Relaxed structures from a DFT study of the aqueous cleavage of the Si-O bond of Si(OH)3-OSi(OH)3 (a cluster model of SiO2) by water (helped by H2SO4); 3 further explicit waters, its parts already together

They can include metastable forms and fragments. Learned potentials proposed many of the starting structures.

The reactants' complex (16 H, 15 O, 1 S and 2 Si atoms, singlet), relaxed in B3LYP-D4 in a continuum of water:
34
pbc="F F F"
O 0.361 -1.538 -2.513
Si 0.158 0.073 -2.63
O 1.342 0.862 -1.813
O 0.114 0.513 -4.2
O -1.279 0.563 -2.051
Si -2.431 0.573 -0.911
O -2.867 -0.911 -0.412
O -1.882 1.418 0.394
O -3.718 1.286 -1.615
O 0.546 2.503 0.195
O 1.219 -2.118 -0.002
S 2.591 -1.746 0.401
O 2.498 -1.245 1.898
O 3.08 -0.621 -0.402
O 3.493 -2.874 0.46
O 1.262 1.027 2.323
O -1.156 0.141 2.541
O -1.114 -2.12 1.346
H 0.658 -1.877 -1.635
H 2.019 0.327 -1.323
H 0.895 0.354 -4.751
H -2.271 -1.416 0.191
H -1.047 1.955 0.286
H -4.537 1.386 -1.108
H 0.735 3.447 0.078
H 0.904 2.037 -0.601
H -1.12 -0.821 2.182
H 2.031 -0.351 1.992
H 1.675 1.536 3.039
H 1.114 1.658 1.565
H -1.295 -2.956 1.802
H -1.554 0.673 1.772
H -0.229 -2.211 0.911
H -0.193 0.471 2.588

The products' complex (16 H, 15 O, 1 S and 2 Si atoms, singlet), relaxed in B3LYP-D4 in a continuum of water:
34
pbc="F F F"
O 0.131 2.154 0.416
Si 0.328 2.172 -1.215
O -1.018 1.605 -1.968
O 0.724 3.683 -1.672
O 1.515 1.171 -1.699
Si -0.117 -1.914 -1.679
O -1.516 -1.06 -1.691
O -0.575 -3.433 -2.057
O 0.933 -1.355 -2.797
O 0.644 -1.836 -0.23
O -1.48 0.401 1.826
S -0.947 -0.656 2.891
O -0.604 -1.863 2.134
O 0.227 0.01 3.469
O -2.005 -0.876 3.856
O 1.998 1.239 2.047
O 2.801 -0.294 0.191
O -3.28 -0.574 0.325
H -0.512 1.53 0.831
H -1.811 2.161 -2.036
H 0.188 4.433 -1.37
H -1.43 -0.09 -1.86
H 0.041 -4.162 -1.89
H 1.254 -0.442 -2.637
H 2.109 -0.996 0.065
H 0.141 -1.86 0.625
H 2.424 0.57 1.387
H -2.247 0 1.249
H 1.387 1.784 1.466
H 1.361 0.711 2.641
H 3.67 -0.723 0.153
H 2.131 0.769 -1.038
H -3.733 -1.349 0.694
H -2.734 -0.911 -0.426

An intermediate (16 H, 15 O, 1 S and 2 Si atoms, singlet), relaxed in B3LYP-D4 in a continuum of water:
34
pbc="F F F"
O 0.244 2.957 -0.822
Si 1.57 1.963 -0.831
O 1.58 1.239 -2.284
O 2.85 2.957 -0.652
O 1.499 0.876 0.353
Si 0.701 -0.116 1.406
O -0.124 1.13 2.281
O 1.571 -0.74 2.674
O -0.749 -0.84 0.952
O 1.529 -1.571 0.404
O -1.338 -2.329 -1.05
S -0.861 -1.597 -2.364
O -1.076 -2.555 -3.423
O -1.67 -0.379 -2.506
O 0.563 -1.266 -2.146
O -2.583 1.326 1.323
O 0.729 -3.97 1.167
O -2.081 1.787 -1.117
H 0.152 3.603 -0.103
H 1.208 0.326 -2.332
H 3.733 2.58 -0.523
H 0.411 1.902 2.515
H 1.363 -0.326 3.524
H -1.562 -0.366 1.203
H 1.318 -1.524 -0.559
H 1.266 -2.493 0.701
H -1.114 -1.768 -0.224
H -1.903 0.914 -1.592
H -3.297 1.78 1.796
H -1.733 1.493 1.814
H 1.378 -4.678 1.029
H -0.014 -4.198 0.584
H -2.355 1.598 -0.135
H -1.204 2.286 -1.065

An intermediate (16 H, 15 O, 1 S and 2 Si atoms, singlet), relaxed in B3LYP-D4 in a continuum of water:
34
pbc="F F F"
O 0.213 2.929 -0.846
Si 1.563 1.969 -0.829
O 1.595 1.218 -2.269
O 2.819 2.995 -0.665
O 1.513 0.902 0.375
Si 0.724 -0.077 1.447
O -0.114 1.176 2.296
O 1.597 -0.673 2.725
O -0.717 -0.825 1.003
O 1.571 -1.542 0.465
O -1.252 -2.395 -0.945
S -0.812 -1.684 -2.287
O -1.006 -2.681 -3.314
O -1.667 -0.502 -2.451
O 0.601 -1.299 -2.095
O -2.576 1.324 1.329
O 0.576 -3.946 0.952
O -2.088 1.709 -1.127
H 0.097 3.583 -0.138
H 1.227 0.304 -2.308
H 3.707 2.64 -0.511
H 0.41 1.961 2.51
H 1.389 -0.241 3.566
H -1.536 -0.357 1.245
H 1.385 -1.483 -0.502
H 1.274 -2.465 0.724
H -1.059 -1.789 -0.141
H -1.902 0.824 -1.576
H -3.295 1.783 1.789
H -1.728 1.512 1.815
H 1.153 -4.699 0.748
H -0.088 -3.937 0.241
H -2.357 1.547 -0.138
H -1.217 2.219 -1.09

An intermediate (16 H, 15 O, 1 S and 2 Si atoms, singlet), relaxed in B3LYP-D4 in a continuum of water:
34
pbc="F F F"
O 0.678 2.096 1.022
Si -0.463 2.208 -0.154
O -1.673 3.208 0.237
O 0.099 2.69 -1.595
O -1.037 0.637 -0.241
Si -0.225 -0.957 -1.045
O 0.921 0.061 -1.635
O -1.608 -1.192 -1.909
O -0.012 -1.643 0.423
O 2.831 -3.13 -1.308
O -2.373 0.016 3.501
S -3.286 0.834 2.499
O -4.622 0.687 3.029
O -2.778 2.209 2.496
O -3.118 0.204 1.172
O 0.102 -0.04 2.666
O 3.423 -0.706 -2.422
O 0.438 -2.492 -1.813
H 1.137 2.892 1.331
H -2.146 2.998 1.079
H 0.622 1.988 -2.032
H 1.79 -0.272 -1.963
H -2.266 -0.483 -1.884
H -0.013 -1.075 1.228
H 3.029 -3.174 -0.359
H 3.247 -2.295 -1.632
H -1.401 0.019 3.206
H 1.399 -2.803 -1.569
H 0.425 0.794 2.251
H 0.759 -0.289 3.335
H 3.593 -0.745 -3.377
H 4.092 -0.097 -2.07
H -1.882 0.446 0.305
H 0.317 -2.595 -2.772

An intermediate (16 H, 15 O, 1 S and 2 Si atoms, singlet), relaxed in B3LYP-D4 in a continuum of water:
34
pbc="F F F"
O 2.427 -0.901 -0.245
Si 0.993 -1.561 0.162
O 0.91 -1.947 1.75
O 0.758 -2.793 -0.864
O -0.206 -0.426 -0.009
Si -2.213 -0.564 -0.404
O -1.881 -2.189 -0.287
O -2.3 0.298 1.022
O -3.851 -0.614 -0.827
O -0.434 0.215 3.055
O 2.232 3.67 1.215
S 1.709 2.329 1.34
O 1.021 2.273 2.747
O 2.731 1.279 1.308
O 0.63 2.035 0.359
O 0.337 1.7 -2.256
O 2.327 0.236 -2.788
O -1.754 0.258 -1.793
H 2.696 -0.117 0.299
H 1.557 -2.548 2.151
H -0.186 -3.037 -0.932
H -2.623 -2.77 -0.51
H -3.187 0.618 1.245
H -4.455 -1.061 -0.217
H 0.068 -0.59 2.812
H 0.441 1.412 2.875
H -1.152 0.264 2.376
H -2.499 0.488 -2.372
H 1.134 1.081 -2.53
H 0.555 2.027 -1.34
H 2.477 -0.248 -1.943
H 2.16 -0.448 -3.456
H 0.066 0.521 0.183
H -0.488 1.111 -2.126
